Relaxed point defects in MgZrN2 (R-3m)

Each is one defect in a periodic cell, named by the atoms that it adds and removes. Nearby atoms may have rearranged, and its site needn't be the most stable one. Unless it was free, the lattice is the bulk crystal's, which may come from another functional.

One N vacancy (Mg25N49Zr25), relaxed in r2SCAN:
99
Lattice="-8.0345 -4.6387 5.1276 0 9.2774 5.1276 -8.0345 4.6387 -5.1276" pbc="T T T"
Mg -8.034 4.639 -5.119
Zr -9.707 3.673 -2.626
Zr -6.362 3.673 -2.626
Zr -8.034 6.57 -2.626
N -12.858 1.854 -1.331
N -9.639 1.873 -1.341
N -6.43 1.873 -1.341
N -3.211 1.854 -1.331
N -11.232 4.632 -1.341
N -4.837 4.632 -1.341
N -9.627 7.411 -1.341
N -6.442 7.411 -1.341
N -8.034 10.208 -1.331
Mg -12.842 0.01 -0.011
Mg -9.64 -0.002 0.006
Mg -6.429 -0.002 0.006
Mg -3.227 0.01 -0.011
Mg -8.034 2.729 0.026
Mg -11.237 2.79 -0.002
Mg -4.832 2.79 -0.002
Mg -1.622 2.79 -0.011
Mg -12.856 5.569 0.006
Mg -9.688 5.593 0.026
Mg -6.381 5.593 0.026
Mg -3.213 5.569 0.006
Mg -11.251 8.35 0.006
Mg -8.034 8.337 -0.002
Mg -4.818 8.35 0.006
Mg -6.43 11.117 -0.011
N -11.248 0.925 1.341
N -8.034 0.926 1.339
N -4.821 0.925 1.341
N -12.858 3.713 1.341
N -9.64 3.712 1.336
N -6.429 3.712 1.336
N -3.211 3.713 1.341
N -11.25 6.495 1.339
N -8.034 6.493 1.336
N -4.819 6.495 1.339
N -9.644 9.279 1.341
N -6.425 9.279 1.341
N -14.474 0.921 1.353
N -1.595 0.921 1.353
N -8.034 12.075 1.353
Zr -11.227 -0.925 2.571
Zr -8.034 -0.931 2.564
Zr -4.842 -0.925 2.571
Zr -12.859 1.853 2.565
Zr -9.644 1.858 2.571
Zr -6.425 1.858 2.571
Zr -3.21 1.853 2.565
Zr -11.247 4.635 2.571
Zr -8.034 4.639 2.561
Zr -4.822 4.635 2.571
Zr -14.449 4.656 2.571
Zr -1.62 4.656 2.571
Zr -12.858 7.423 2.564
Zr -9.638 7.423 2.571
Zr -6.431 7.423 2.571
Zr -3.211 7.423 2.564
Zr -11.257 10.185 2.571
Zr -8.034 10.21 2.565
Zr -4.812 10.185 2.571
N -8.034 -2.781 3.794
N -9.645 -0.001 3.795
N -6.424 -0.001 3.795
N -11.251 2.782 3.791
N -8.034 2.783 3.793
N -4.818 2.782 3.791
N -12.858 5.564 3.795
N -9.642 5.567 3.793
N -6.427 5.567 3.793
N -3.211 5.564 3.795
N -14.46 8.349 3.794
N -1.609 8.349 3.794
N -11.248 8.353 3.795
N -8.034 8.353 3.791
N -4.821 8.353 3.795
Mg -6.413 -1.849 5.117
Mg -8.034 0.939 5.128
Mg -9.638 3.713 5.129
Mg -6.431 3.713 5.129
Mg -11.238 6.488 5.128
Mg -8.034 6.49 5.129
Mg -4.831 6.488 5.128
Mg -1.605 6.478 5.117
N -8.034 -0.937 6.463
N -9.642 1.853 6.468
N -6.427 1.853 6.468
N -11.251 4.64 6.468
N -8.034 4.639 6.469
N -4.818 4.64 6.468
N -12.863 7.427 6.463
N -9.644 7.424 6.468
N -6.425 7.424 6.468
N -3.206 7.427 6.463
Zr -8.034 2.788 7.697
Zr -9.637 5.564 7.697
Zr -6.432 5.564 7.697
